Relaxed structures from a DFT study of Ru(PhEt) adsorbed on Ru(0001)

They can include metastable forms and reference structures, such as a clean host or a free molecule. Learned potentials proposed many of the starting structures, and made any amorphous part.

A slab (C8H10Ru65), relaxed in rev-vdW-DF2 with the first 32 atoms held:
83
Lattice="10.8425 0 0 -5.4212 9.3898 0 0 0 25" pbc="T T F"
Ru 0 1.565 6
Ru 2.711 1.565 6
Ru 5.421 1.565 6
Ru 8.132 1.565 6
Ru -1.355 3.912 6
Ru 1.355 3.912 6
Ru 4.066 3.912 6
Ru 6.777 3.912 6
Ru -2.711 6.26 6
Ru 0 6.26 6
Ru 2.711 6.26 6
Ru 5.421 6.26 6
Ru -4.066 8.607 6
Ru -1.355 8.607 6
Ru 1.355 8.607 6
Ru 4.066 8.607 6
Ru 1.355 0.783 8.138
Ru 4.066 0.783 8.138
Ru 6.777 0.783 8.138
Ru 9.487 0.783 8.138
Ru 0 3.13 8.138
Ru 2.711 3.13 8.138
Ru 5.421 3.13 8.138
Ru 8.132 3.13 8.138
Ru -1.355 5.477 8.138
Ru 1.355 5.477 8.138
Ru 4.066 5.477 8.138
Ru 6.777 5.477 8.138
Ru -2.711 7.825 8.138
Ru 0 7.825 8.138
Ru 2.711 7.825 8.138
Ru 5.421 7.825 8.138
Ru 0.007 1.561 10.264
Ru 2.715 1.56 10.267
Ru 5.428 1.562 10.263
Ru 8.137 1.554 10.28
Ru -1.356 3.905 10.264
Ru 1.359 3.911 10.266
Ru 4.073 3.912 10.268
Ru 6.783 3.91 10.266
Ru -2.703 6.255 10.271
Ru 0.005 6.262 10.268
Ru 2.718 6.256 10.266
Ru 5.429 6.258 10.269
Ru -4.064 8.603 10.265
Ru -1.348 8.604 10.265
Ru 1.365 8.607 10.283
Ru 4.069 8.605 10.282
Ru 1.363 0.773 12.336
Ru 4.065 0.78 12.335
Ru 6.772 0.786 12.338
Ru 9.5 0.787 12.336
Ru -0.006 3.138 12.335
Ru 2.716 3.127 12.328
Ru 5.427 3.136 12.336
Ru 8.132 3.109 12.334
Ru 1.347 5.479 12.336
Ru 4.08 5.476 12.338
Ru 0.014 7.831 12.343
Ru 2.712 7.809 12.338
Ru 5.413 7.831 12.341
Ru -1.241 5.408 12.369
Ru 6.667 5.407 12.379
Ru -2.707 7.965 12.368
Ru -2.673 6.281 14.201
H -0.729 2.94 15.193
H 7.57 2.976 15.317
H 6.026 4.992 15.941
H 5.932 7.491 15.887
H -0.568 7.638 15.921
H -2.78 8.826 15.869
H -0.484 5.148 16
C -1.452 5.648 16.023
C 6.953 5.568 15.986
C -3.946 6.986 15.967
C -1.496 7.068 15.985
C -2.745 7.74 15.952
H 9.443 1.6 16.134
C -1.28 2.693 16.116
C 8.195 3.366 16.143
C -2.645 4.874 16.06
H -0.661 2.983 16.98
H 7.663 3.088 17.071

A slab (C8H10Ru65), relaxed in rev-vdW-DF2 with the first 32 atoms held:
83
Lattice="10.8425 0 0 -5.4212 9.3898 0 0 0 25" pbc="T T F"
Ru 0 1.565 6
Ru 2.711 1.565 6
Ru 5.421 1.565 6
Ru 8.132 1.565 6
Ru -1.355 3.912 6
Ru 1.355 3.912 6
Ru 4.066 3.912 6
Ru 6.777 3.912 6
Ru -2.711 6.26 6
Ru 0 6.26 6
Ru 2.711 6.26 6
Ru 5.421 6.26 6
Ru -4.066 8.607 6
Ru -1.355 8.607 6
Ru 1.355 8.607 6
Ru 4.066 8.607 6
Ru 1.355 0.783 8.138
Ru 4.066 0.783 8.138
Ru 6.777 0.783 8.138
Ru 9.487 0.783 8.138
Ru 0 3.13 8.138
Ru 2.711 3.13 8.138
Ru 5.421 3.13 8.138
Ru 8.132 3.13 8.138
Ru -1.355 5.477 8.138
Ru 1.355 5.477 8.138
Ru 4.066 5.477 8.138
Ru 6.777 5.477 8.138
Ru -2.711 7.825 8.138
Ru 0 7.825 8.138
Ru 2.711 7.825 8.138
Ru 5.421 7.825 8.138
Ru 0.005 1.566 10.271
Ru 2.717 1.562 10.265
Ru 5.429 1.565 10.268
Ru 8.139 1.561 10.268
Ru -1.346 3.909 10.26
Ru 1.366 3.912 10.283
Ru 4.069 3.91 10.282
Ru 6.779 3.906 10.266
Ru -2.705 6.255 10.267
Ru 0.006 6.256 10.263
Ru 2.716 6.25 10.283
Ru 5.427 6.257 10.265
Ru -4.062 8.605 10.265
Ru -1.348 8.605 10.268
Ru 1.363 8.602 10.262
Ru 4.067 8.601 10.27
Ru 1.346 0.784 12.337
Ru 4.075 0.78 12.337
Ru 0.017 3.139 12.341
Ru 2.712 3.114 12.338
Ru 5.417 3.131 12.344
Ru -1.356 5.469 12.334
Ru 1.349 5.481 12.338
Ru 4.078 5.485 12.337
Ru 6.783 5.47 12.337
Ru -2.705 7.824 12.328
Ru 0.005 7.831 12.335
Ru 2.712 7.803 12.339
Ru 5.413 7.833 12.335
Ru 6.66 0.71 12.373
Ru 9.596 0.719 12.363
Ru 8.139 3.268 12.367
Ru 8.114 1.591 14.198
H 6.63 5.093 15.058
H -1.697 4.797 15.349
H 10.24 0.152 15.819
H 5.913 0.458 15.946
C 9.336 0.754 15.922
H -0.426 2.644 15.911
H 2.565 8.429 15.877
C 8.066 0.124 15.959
C 6.897 0.927 15.993
C 9.435 2.169 15.974
C 8.269 2.987 16.045
C 7.151 5.304 16.01
H -3.458 6.378 16.017
C 6.999 2.343 16.055
H 6.088 2.942 16.05
C -2.413 4.487 16.132
H 6.448 5.104 16.834
H -1.919 4.709 17.096

A slab (C8H10Ru65), relaxed in rev-vdW-DF2 with the first 32 atoms held:
83
Lattice="10.8425 0 0 -5.4212 9.3898 0 0 0 25" pbc="T T F"
Ru 0 1.565 6
Ru 2.711 1.565 6
Ru 5.421 1.565 6
Ru 8.132 1.565 6
Ru -1.355 3.912 6
Ru 1.355 3.912 6
Ru 4.066 3.912 6
Ru 6.777 3.912 6
Ru -2.711 6.26 6
Ru 0 6.26 6
Ru 2.711 6.26 6
Ru 5.421 6.26 6
Ru -4.066 8.607 6
Ru -1.355 8.607 6
Ru 1.355 8.607 6
Ru 4.066 8.607 6
Ru 1.355 0.783 8.138
Ru 4.066 0.783 8.138
Ru 6.777 0.783 8.138
Ru 9.487 0.783 8.138
Ru 0 3.13 8.138
Ru 2.711 3.13 8.138
Ru 5.421 3.13 8.138
Ru 8.132 3.13 8.138
Ru -1.355 5.477 8.138
Ru 1.355 5.477 8.138
Ru 4.066 5.477 8.138
Ru 6.777 5.477 8.138
Ru -2.711 7.825 8.138
Ru 0 7.825 8.138
Ru 2.711 7.825 8.138
Ru 5.421 7.825 8.138
Ru 0.005 1.556 10.283
Ru 2.717 1.561 10.265
Ru 5.425 1.56 10.268
Ru 8.139 1.561 10.264
Ru -1.349 3.908 10.265
Ru 1.356 3.905 10.265
Ru 4.069 3.91 10.265
Ru 6.783 3.911 10.267
Ru -2.705 6.259 10.268
Ru 0.007 6.256 10.269
Ru 2.716 6.263 10.268
Ru 5.428 6.257 10.265
Ru -4.063 8.605 10.282
Ru -1.351 8.602 10.266
Ru 1.363 8.602 10.265
Ru 4.076 8.607 10.283
Ru 1.37 0.79 12.338
Ru 4.074 0.773 12.338
Ru 6.774 0.778 12.335
Ru 9.482 0.785 12.338
Ru 0.001 3.111 12.34
Ru 2.7 3.136 12.336
Ru 5.427 3.126 12.328
Ru 8.135 3.135 12.335
Ru 4.057 5.481 12.337
Ru 6.789 5.476 12.336
Ru -2.72 7.83 12.341
Ru 2.725 7.833 12.341
Ru 5.423 7.81 12.338
Ru -1.47 5.407 12.369
Ru 1.467 5.41 12.361
Ru 0.006 7.962 12.374
Ru 0.017 6.258 14.197
H 3.791 5.67 15.069
H 2.203 3.692 15.308
H -2.322 5.223 15.835
H -0.307 3.747 15.911
C -1.331 5.667 15.931
H -2.062 7.723 15.895
H 0.243 8.722 15.948
H 4.474 4.334 16.009
C -0.185 4.83 15.974
C 3.686 5.1 16.01
C 1.129 5.381 16.036
C 1.261 6.799 16.045
C -1.186 7.078 15.969
H 2.253 7.251 16.033
C 0.116 7.64 15.994
C 2.315 4.447 16.11
H 3.881 5.788 16.848
H 2.235 3.888 17.06

A slab (C8H10Ru65), relaxed in rev-vdW-DF2 with the first 32 atoms held:
83
Lattice="10.8425 0 0 -5.4212 9.3898 0 0 0 25" pbc="T T F"
Ru 0 1.565 6
Ru 2.711 1.565 6
Ru 5.421 1.565 6
Ru 8.132 1.565 6
Ru -1.355 3.912 6
Ru 1.355 3.912 6
Ru 4.066 3.912 6
Ru 6.777 3.912 6
Ru -2.711 6.26 6
Ru 0 6.26 6
Ru 2.711 6.26 6
Ru 5.421 6.26 6
Ru -4.066 8.607 6
Ru -1.355 8.607 6
Ru 1.355 8.607 6
Ru 4.066 8.607 6
Ru 1.355 0.783 8.138
Ru 4.066 0.783 8.138
Ru 6.777 0.783 8.138
Ru 9.487 0.783 8.138
Ru 0 3.13 8.138
Ru 2.711 3.13 8.138
Ru 5.421 3.13 8.138
Ru 8.132 3.13 8.138
Ru -1.355 5.477 8.138
Ru 1.355 5.477 8.138
Ru 4.066 5.477 8.138
Ru 6.777 5.477 8.138
Ru -2.711 7.825 8.138
Ru 0 7.825 8.138
Ru 2.711 7.825 8.138
Ru 5.421 7.825 8.138
Ru 0.006 1.561 10.265
Ru 2.717 1.565 10.268
Ru 5.428 1.562 10.27
Ru 8.136 1.566 10.272
Ru -1.343 3.912 10.28
Ru 1.36 3.909 10.283
Ru 4.069 3.906 10.266
Ru 6.786 3.908 10.259
Ru -2.704 6.256 10.262
Ru 0.006 6.25 10.281
Ru 2.717 6.257 10.266
Ru 5.425 6.254 10.267
Ru -4.059 8.605 10.266
Ru -1.348 8.6 10.26
Ru 1.357 8.604 10.272
Ru 4.07 8.605 10.266
Ru 1.362 0.778 12.337
Ru 9.475 0.785 12.337
Ru 0 3.114 12.338
Ru 2.711 3.129 12.347
Ru 8.154 3.139 12.335
Ru -1.359 5.481 12.335
Ru 1.369 5.485 12.338
Ru 4.072 5.47 12.336
Ru 6.773 5.469 12.335
Ru -2.705 7.831 12.333
Ru 0.001 7.801 12.338
Ru 2.702 7.834 12.337
Ru 5.425 7.823 12.328
Ru 3.946 0.704 12.367
Ru 6.879 0.724 12.369
Ru 5.429 3.268 12.376
Ru 5.357 1.603 14.203
H 6.603 5.203 15.11
H 8.279 3.291 15.306
H 0.555 8.485 15.827
C 5.713 0.149 15.933
H 7.781 0.822 15.866
C 6.738 1.134 15.946
H -1.859 9.189 15.894
C 4.354 0.545 15.968
C 4.029 1.925 16.022
H 2.986 2.241 15.985
C 6.435 2.522 16.05
H 4.793 3.957 16.05
C 7.16 4.99 16.04
H -2.789 5.63 16.031
C 5.062 2.902 16.051
C 7.564 3.524 16.118
H 6.531 5.293 16.892
H 8.114 3.339 17.058

A slab (C8H10Ru65), relaxed in rev-vdW-DF2 with the first 32 atoms held:
83
Lattice="10.8425 0 0 -5.4212 9.3898 0 0 0 25" pbc="T T F"
Ru 0 1.565 6
Ru 2.711 1.565 6
Ru 5.421 1.565 6
Ru 8.132 1.565 6
Ru -1.355 3.912 6
Ru 1.355 3.912 6
Ru 4.066 3.912 6
Ru 6.777 3.912 6
Ru -2.711 6.26 6
Ru 0 6.26 6
Ru 2.711 6.26 6
Ru 5.421 6.26 6
Ru -4.066 8.607 6
Ru -1.355 8.607 6
Ru 1.355 8.607 6
Ru 4.066 8.607 6
Ru 1.355 0.783 8.138
Ru 4.066 0.783 8.138
Ru 6.777 0.783 8.138
Ru 9.487 0.783 8.138
Ru 0 3.13 8.138
Ru 2.711 3.13 8.138
Ru 5.421 3.13 8.138
Ru 8.132 3.13 8.138
Ru -1.355 5.477 8.138
Ru 1.355 5.477 8.138
Ru 4.066 5.477 8.138
Ru 6.777 5.477 8.138
Ru -2.711 7.825 8.138
Ru 0 7.825 8.138
Ru 2.711 7.825 8.138
Ru 5.421 7.825 8.138
Ru 0.005 1.556 10.283
Ru 2.717 1.561 10.265
Ru 5.426 1.56 10.267
Ru 8.139 1.561 10.264
Ru -1.349 3.908 10.264
Ru 1.356 3.906 10.266
Ru 4.07 3.91 10.265
Ru 6.783 3.911 10.267
Ru -2.704 6.259 10.268
Ru 0.006 6.256 10.268
Ru 2.716 6.263 10.267
Ru 5.428 6.256 10.265
Ru -4.063 8.605 10.282
Ru -1.352 8.602 10.267
Ru 1.362 8.603 10.264
Ru 4.076 8.607 10.283
Ru 1.37 0.79 12.338
Ru 4.073 0.774 12.337
Ru 6.774 0.777 12.335
Ru 9.481 0.785 12.338
Ru 0.002 3.111 12.34
Ru 2.702 3.136 12.335
Ru 5.426 3.127 12.328
Ru 8.135 3.134 12.335
Ru 4.057 5.482 12.335
Ru 6.788 5.476 12.338
Ru -2.719 7.829 12.342
Ru 2.727 7.833 12.34
Ru 5.422 7.808 12.338
Ru -1.472 5.404 12.371
Ru 1.467 5.412 12.358
Ru 0.004 7.963 12.371
Ru 0.007 6.258 14.196
H 2.695 4.108 15.487
H 3.405 5.723 15.473
H 0.288 3.763 15.937
H -2.005 4.767 15.916
H -2.292 7.263 15.94
H 2.03 7.739 15.942
H -0.262 8.744 15.92
C 0.17 4.847 15.99
C 2.706 5.071 16.024
C -1.131 5.416 15.976
C 1.33 5.676 15.984
C -1.294 6.826 15.994
C 1.154 7.09 15.993
C -0.147 7.661 15.978
H 4.198 4.421 17.468
C 3.194 4.869 17.464
H 2.52 4.202 18.022
H 3.245 5.827 18.005
